Relaxed structures from a DFT study of a vacancy of N in BN (P63/mmc); at the measured lattice

They can include metastable forms, forms that only their symmetry keeps from distorting, and reference structures, such as a clean host or a free molecule. Many lattices were held, and may come from another functional. Learned potentials proposed many of the starting structures, and made any amorphous part.

A supercell with the defect (84 B and 83 N atoms, charge -1), relaxed in r2SCAN:
167
Lattice="-8.764 6.5056 -6.661 -8.764 6.5056 6.661 8.764 6.5056 -6.661" pbc="T T T"
B -1.254 12.283 -11.664
N -1.252 13.731 -11.661
N -0.001 11.563 -11.645
B 3.773 9.329 -8.367
B -6.272 9.389 -8.324
B -3.76 9.381 -8.322
B -1.248 9.368 -8.327
B 1.264 9.353 -8.339
N -5.017 10.11 -8.325
N -2.504 10.098 -8.326
N 0.009 10.085 -8.329
N 2.519 10.068 -8.342
B -2.51 11.546 -8.326
B 0.006 11.534 -8.322
B -5.029 11.559 -8.334
N -6.287 12.286 -8.347
N -3.768 12.274 -8.33
N -1.251 12.263 -8.323
B -6.309 13.738 -8.331
B -3.777 13.721 -8.322
B -1.251 13.71 -8.314
N -5.037 14.445 -8.312
N -2.511 14.435 -8.319
B -5.049 15.891 -8.292
N -6.311 16.611 -8.255
N -2.504 11.568 -5.058
N -6.261 5.058 -4.982
N -3.757 5.058 -4.998
N -1.252 5.059 -5.006
N 1.252 5.057 -4.993
N 3.756 5.057 -4.982
N 6.26 5.056 -5.005
B -7.514 5.78 -4.983
B -5.009 5.782 -4.986
B -2.505 5.784 -5.001
B 0.001 5.782 -5.001
B 2.506 5.78 -4.994
B 5.01 5.777 -5.003
N -7.513 7.227 -4.98
N -5.009 7.227 -4.98
N -2.505 7.227 -5.003
N 0.001 7.226 -5.009
N 2.505 7.225 -5.003
N 5.009 7.225 -5.008
B -8.765 7.949 -4.993
B -6.26 7.95 -4.979
B 1.252 7.949 -5.003
B 3.757 7.948 -5.005
B 6.26 7.948 -5.008
B -3.755 7.953 -4.981
B -1.252 7.953 -5
N -8.764 9.395 -4.996
N -6.26 9.395 -4.985
N -3.755 9.396 -4.983
N -1.25 9.394 -5.025
N 1.252 9.394 -5.002
N 3.756 9.394 -5
B -10.016 10.118 -5.004
B -7.511 10.118 -4.995
B -5.005 10.117 -4.99
B -2.501 10.121 -4.981
B -0.003 10.116 -5.005
B 2.502 10.116 -4.994
N -10.016 11.563 -5.003
N -7.512 11.563 -5.003
N -5.008 11.563 -5.016
N -0.001 11.563 -5.006
B -8.764 12.287 -5.004
B -6.258 12.286 -5.009
B -3.754 12.286 -5.03
B -1.254 12.285 -5.023
N -8.764 13.731 -4.999
N -6.26 13.732 -5.01
N -3.756 13.733 -5.029
N -1.252 13.733 -5.017
B -10.017 14.458 -4.989
B -7.513 14.455 -5.001
B -5.008 14.455 -5.014
B -2.504 14.455 -5.019
N -10.015 15.899 -4.968
N -7.512 15.899 -4.988
N -5.009 15.901 -5.003
B -8.768 16.621 -4.992
B -6.262 16.623 -4.992
B -2.412 11.372 -1.994
N -3.691 12.164 -1.857
B -0.084 7.277 -1.76
N -1.342 8.006 -1.844
B -3.717 13.627 -1.784
N -2.496 14.402 -1.761
B -2.501 2.839 -1.731
B -0.007 2.861 -1.69
N -3.752 3.563 -1.713
N -1.257 3.58 -1.719
N 1.236 3.608 -1.68
B -6.246 5.017 -1.665
B -3.754 5.014 -1.702
B -1.265 5.033 -1.739
B 1.216 5.066 -1.7
N -5 5.745 -1.668
N -2.513 5.741 -1.739
N -0.039 5.797 -1.739
B -2.513 7.196 -1.736
N 1.197 7.956 -1.67
B -11.272 9.375 -1.651
B -1.566 9.553 -1.675
B -4.949 11.495 -1.667
N -8.744 12.249 -1.651
N -6.222 12.23 -1.668
N -1.246 12.236 -1.728
N -11.261 12.261 -1.651
B -11.264 13.709 -1.654
B -8.749 13.696 -1.665
B -6.235 13.673 -1.699
B -1.252 13.675 -1.713
N -12.518 14.438 -1.651
N -10.006 14.426 -1.663
N -7.493 14.41 -1.682
N -4.977 14.38 -1.729
N -7.502 5.747 -1.65
B -7.495 7.197 -1.622
B -4.984 7.202 -1.618
N -8.754 7.92 -1.636
N -6.24 7.917 -1.578
N -3.737 7.921 -1.59
B -8.736 9.367 -1.632
B -6.185 9.363 -1.553
B 1.146 9.402 -1.577
N -12.536 10.098 -1.643
N -10.004 10.089 -1.648
N -7.467 10.079 -1.61
B -15.035 11.548 -1.597
B -12.523 11.544 -1.639
B -10.003 11.535 -1.649
B -7.479 11.523 -1.636
B -0.003 11.545 -1.593
N -13.773 12.27 -1.625
B -13.775 13.718 -1.639
N -15.026 14.446 -1.645
N -4.906 10.071 -1.476
N -0.113 10.126 -1.494
B -3.585 9.361 -1.327
N -11.268 9.396 1.648
N -2.504 2.889 1.655
B -3.757 3.612 1.66
N -6.261 5.057 1.676
N -3.756 5.057 1.669
B -7.515 5.779 1.675
B -5.009 5.78 1.68
B -2.505 5.783 1.666
N -7.514 7.225 1.681
N -5.01 7.225 1.698
N -2.505 7.226 1.681
B -8.765 7.949 1.666
B -6.261 7.948 1.694
B -3.757 7.951 1.701
N -8.765 9.395 1.666
N -6.262 9.394 1.697
N -3.76 9.392 1.733
B -12.521 10.119 1.656
B -10.016 10.119 1.657
B -7.512 10.118 1.677
B -5.007 10.115 1.7
B -2.505 10.113 1.655
B -7.513 7.207 5.024
N -8.767 7.92 4.992
N -7.51 5.769 5.068
